Relaxed structures from a DFT study of the aqueous cleavage of the Ge-H bond of GeH(GeH3)2-H (a cluster model of germanium) by HF; 6 further explicit waters

They can include metastable forms and fragments. Learned potentials proposed many of the starting structures.

The reactants' complex (1 F, 3 Ge, 21 H and 6 O atoms, singlet), relaxed in B3LYP-D4 in a continuum of water:
31
pbc="F F F"
Ge -3.176 -1.816 0.65
Ge -1.641 -1.016 2.366
Ge -1.996 1.358 2.779
H -0.182 -1.278 1.938
F 2.543 -2.217 -0.636
O 0.616 2.064 -2.772
O -0.023 -2.006 -1.421
O 3.283 -0.009 -0.248
O -0.536 0.574 -0.791
O 1.319 1.206 1.106
O 3.219 1.278 -2.589
H -3.311 -0.776 -0.481
H -4.579 -2.056 1.248
H -2.685 -3.14 0.025
H -1.881 -1.805 3.675
H -2.014 2.144 1.453
H -0.895 1.956 3.682
H -3.356 1.573 3.478
H 2.889 -1.197 -0.46
H 0.126 1.534 -2.095
H 0.213 1.826 -3.62
H -0.562 -2.648 -0.934
H 0.901 -2.154 -1.112
H 3.293 0.485 -1.119
H 2.588 0.449 0.308
H -1.466 0.676 -0.539
H -0.416 -0.391 -0.998
H 0.579 0.995 0.482
H 1.101 0.716 1.914
H 3.764 2.08 -2.595
H 2.284 1.596 -2.692

The products' complex (1 F, 3 Ge, 21 H and 6 O atoms, singlet), relaxed in B3LYP-D4 in a continuum of water:
31
pbc="F F F"
Ge 1.282 3.031 0.3
Ge -0.121 1.192 1.091
Ge -1.365 1.424 3.179
H 2.525 0.833 2.665
F -1.487 1.147 -0.169
O -0.31 0.858 -2.737
O -2.556 -1.427 -0.525
O -1.171 -1.809 -2.908
O 2.076 -0.196 -1.815
O 0.981 -2.683 -1.31
O -0.654 -2.829 0.874
H 2.624 2.475 -0.211
H 0.545 3.748 -0.845
H 1.539 4.019 1.452
H 0.501 -0.2 0.881
H -2.309 0.219 3.347
H -0.381 1.483 4.359
H -2.188 2.724 3.127
H -2.16 -1.605 -1.413
H -0.795 1.069 -1.918
H 0.576 0.561 -2.416
H -1.388 -2.315 0.448
H -2.311 -0.499 -0.35
H -0.914 -0.86 -2.975
H -0.397 -2.224 -2.469
H 1.752 -1.091 -1.556
H 2.306 0.243 -0.981
H 0.467 -2.793 -0.468
H 1.515 -3.486 -1.406
H -0.314 -2.242 1.566
H 2.133 1.233 3.181
